Relaxed structures: Pm-3m HfRu(111) on Fm-3m Ca(111)

3 cells of HfRu(111) on 4 of Ca(111), with [11-2] along [10-1]; the film is strained by −0.4% and −0.4% in the plane and +0.5% along its normal. The learned potential PET-MAD placed the film on the substrate, for up to three pairs of terminations. DFT then relaxed up to 6 Å on each side of the interface, with the rest of the substrate held and the rest of the film rigid, and the same atoms of each slab alone.

The interface (16 Ca, 21 Hf and 21 Ru atoms), relaxed in r2SCAN+rVV10:
58
Lattice="7.8559 0 0 -3.928 6.8034 0 0 0 38.4" pbc="T T F"
Ca -0.001 0.012 7.535
Ca 3.927 0.012 7.535
Ca -1.965 3.413 7.535
Ca 1.963 3.413 7.535
Ca 1.966 1.136 10.677
Ca 5.894 1.136 10.677
Ca 0.002 4.538 10.677
Ca 3.93 4.538 10.677
Ca 3.952 2.157 13.778
Ca 0.086 2.327 13.782
Ca -2.058 5.692 13.793
Ca 1.967 5.659 14.082
Ca 5.906 3.362 16.636
Ca -0.349 0.615 17.403
Ca 2.727 3.355 17.398
Ca -0.364 6.113 17.406
Ru 4.66 1.207 19.003
Ru 0.541 3.354 19.003
Ru -3.183 5.517 19.002
Hf 1.983 1.093 19.772
Hf 5.91 3.358 19.78
Hf 1.984 5.628 19.767
Ru 7.24 1.058 20.766
Ru 3.253 3.363 20.767
Ru -0.614 5.661 20.768
Hf 4.606 1.098 21.615
Hf 0.669 3.361 21.614
Hf 4.605 5.624 21.614
Ru 1.984 1.094 22.597
Ru 5.912 3.362 22.601
Ru 1.984 5.63 22.597
Hf 7.223 1.092 23.495
Hf 3.291 3.362 23.495
Hf -0.633 5.631 23.494
Ru 4.604 1.095 24.441
Ru 0.676 3.363 24.441
Ru 4.604 5.63 24.441
Hf 1.985 1.095 25.375
Hf 5.913 3.363 25.375
Hf 1.985 5.63 25.375
Ru 7.222 1.093 26.319
Ru 3.294 3.361 26.319
Ru -0.634 5.629 26.319
Hf 4.604 1.092 27.27
Hf 0.676 3.36 27.27
Hf 4.604 5.628 27.27
Ru 1.984 1.091 28.206
Ru 5.912 3.358 28.206
Ru 1.984 5.626 28.206
Hf 7.223 1.091 29.192
Hf 3.295 3.359 29.192
Hf -0.633 5.627 29.192
Ru 4.604 1.089 29.959
Ru 0.676 3.357 29.959
Ru 4.604 5.625 29.959
Hf 1.988 1.092 30.888
Hf 5.915 3.359 30.888
Hf 1.988 5.627 30.888

The strained slab of Pm-3m HfRu(111) alone (21 Hf and 21 Ru atoms), relaxed in r2SCAN+rVV10:
42
Lattice="7.8559 0 0 -3.928 6.8034 0 0 0 25.6" pbc="T T F"
Ru 4.601 1.093 6.919
Ru 0.672 3.36 6.919
Ru 4.6 5.629 6.919
Hf 1.983 1.094 7.591
Hf 5.91 3.362 7.591
Hf 1.982 5.629 7.591
Ru 7.219 1.093 8.557
Ru 3.291 3.361 8.557
Ru -0.637 5.629 8.557
Hf 4.601 1.093 9.427
Hf 0.672 3.361 9.427
Hf 4.6 5.63 9.427
Ru 1.981 1.093 10.391
Ru 5.909 3.361 10.391
Ru 1.981 5.629 10.391
Hf 7.219 1.093 11.303
Hf 3.291 3.361 11.302
Hf -0.637 5.629 11.302
Ru 4.6 1.095 12.251
Ru 0.672 3.362 12.251
Ru 4.6 5.63 12.251
Hf 1.981 1.095 13.185
Hf 5.909 3.362 13.185
Hf 1.981 5.63 13.185
Ru 7.218 1.093 14.129
Ru 3.29 3.361 14.129
Ru -0.638 5.628 14.129
Hf 4.6 1.092 15.08
Hf 0.672 3.36 15.08
Hf 4.6 5.628 15.08
Ru 1.981 1.09 16.016
Ru 5.909 3.358 16.016
Ru 1.981 5.626 16.016
Hf 7.219 1.091 17.001
Hf 3.292 3.358 17.001
Hf -0.636 5.626 17.001
Ru 4.601 1.089 17.768
Ru 0.672 3.357 17.768
Ru 4.6 5.624 17.768
Hf 1.984 1.091 18.697
Hf 5.912 3.359 18.697
Hf 1.984 5.627 18.697

The interface (16 Ca, 21 Hf and 21 Ru atoms), relaxed in r2SCAN+rVV10:
58
Lattice="7.8559 0 0 -3.928 6.8034 0 0 0 38.4" pbc="T T F"
Ca -0.001 0.012 7.437
Ca 3.927 0.012 7.437
Ca -1.965 3.413 7.437
Ca 1.963 3.413 7.437
Ca 1.966 1.136 10.579
Ca 5.894 1.136 10.579
Ca 0.002 4.538 10.579
Ca 3.93 4.538 10.579
Ca 1.974 5.637 13.691
Ca -0.083 2.08 13.765
Ca 3.875 2.402 13.772
Ca -1.768 5.625 13.756
Ca 4.263 0.472 16.842
Ca 1.399 3.321 16.847
Ca 4.257 6.161 16.839
Ca -1.907 3.319 17.182
Hf -0.615 1.098 19.253
Hf 3.4 3.308 19.253
Hf -0.616 5.527 19.254
Ru 4.648 1.036 20.048
Ru 0.727 3.309 20.049
Ru -3.208 5.58 20.046
Hf 2.032 1.04 20.89
Hf 2.033 5.577 20.883
Hf -1.896 3.309 20.966
Ru -0.586 1.042 21.889
Ru 3.343 3.308 21.89
Ru -0.588 5.576 21.889
Hf 4.646 1.031 22.823
Hf 0.733 3.309 22.824
Hf -3.211 5.584 22.823
Ru 2.032 1.04 23.759
Ru -1.896 3.307 23.765
Ru 2.032 5.575 23.759
Hf -0.587 1.039 24.687
Hf 3.341 3.307 24.687
Hf -0.587 5.575 24.687
Ru 4.65 1.039 25.622
Ru 0.722 3.307 25.622
Ru -3.206 5.575 25.622
Hf 2.032 1.038 26.588
Hf -1.896 3.305 26.588
Hf 2.032 5.573 26.588
Ru -0.587 1.037 27.49
Ru 3.341 3.305 27.49
Ru -0.587 5.573 27.49
Hf 4.65 1.035 28.462
Hf 0.722 3.303 28.462
Hf -3.206 5.571 28.462
Ru 2.031 1.034 29.317
Ru -1.897 3.302 29.317
Ru 2.031 5.569 29.317
Hf -0.588 1.032 30.315
Hf 3.34 3.3 30.315
Hf -0.588 5.567 30.315
Ru 4.651 1.028 30.968
Ru 0.723 3.296 30.968
Ru -3.205 5.564 30.968

The strained slab of Pm-3m HfRu(111) alone (21 Hf and 21 Ru atoms), relaxed in r2SCAN+rVV10:
42
Lattice="7.8559 0 0 -3.928 6.8034 0 0 0 25.6" pbc="T T F"
Hf -0.579 1.043 6.932
Hf 3.349 3.311 6.932
Hf -0.579 5.579 6.932
Ru 4.66 1.043 7.857
Ru 0.732 3.311 7.857
Ru -3.196 5.579 7.857
Hf 2.039 1.041 8.626
Hf -1.889 3.309 8.626
Hf 2.039 5.577 8.626
Ru -0.58 1.04 9.6
Ru 3.348 3.308 9.6
Ru -0.58 5.576 9.6
Hf 4.657 1.04 10.543
Hf 0.729 3.308 10.543
Hf -3.199 5.575 10.543
Ru 2.038 1.039 11.496
Ru -1.89 3.307 11.496
Ru 2.038 5.575 11.496
Hf -0.581 1.039 12.413
Hf 3.347 3.307 12.413
Hf -0.581 5.575 12.413
Ru 4.656 1.039 13.347
Ru 0.728 3.307 13.347
Ru -3.2 5.575 13.347
Hf 2.038 1.038 14.313
Hf -1.89 3.305 14.313
Hf 2.038 5.573 14.313
Ru -0.581 1.037 15.216
Ru 3.347 3.305 15.216
Ru -0.581 5.572 15.216
Hf 4.656 1.035 16.188
Hf 0.728 3.303 16.188
Hf -3.2 5.571 16.188
Ru 2.037 1.034 17.043
Ru -1.891 3.301 17.043
Ru 2.037 5.569 17.043
Hf -0.582 1.032 18.041
Hf 3.346 3.299 18.041
Hf -0.582 5.567 18.041
Ru 4.657 1.028 18.694
Ru 0.729 3.296 18.694
Ru -3.199 5.564 18.694
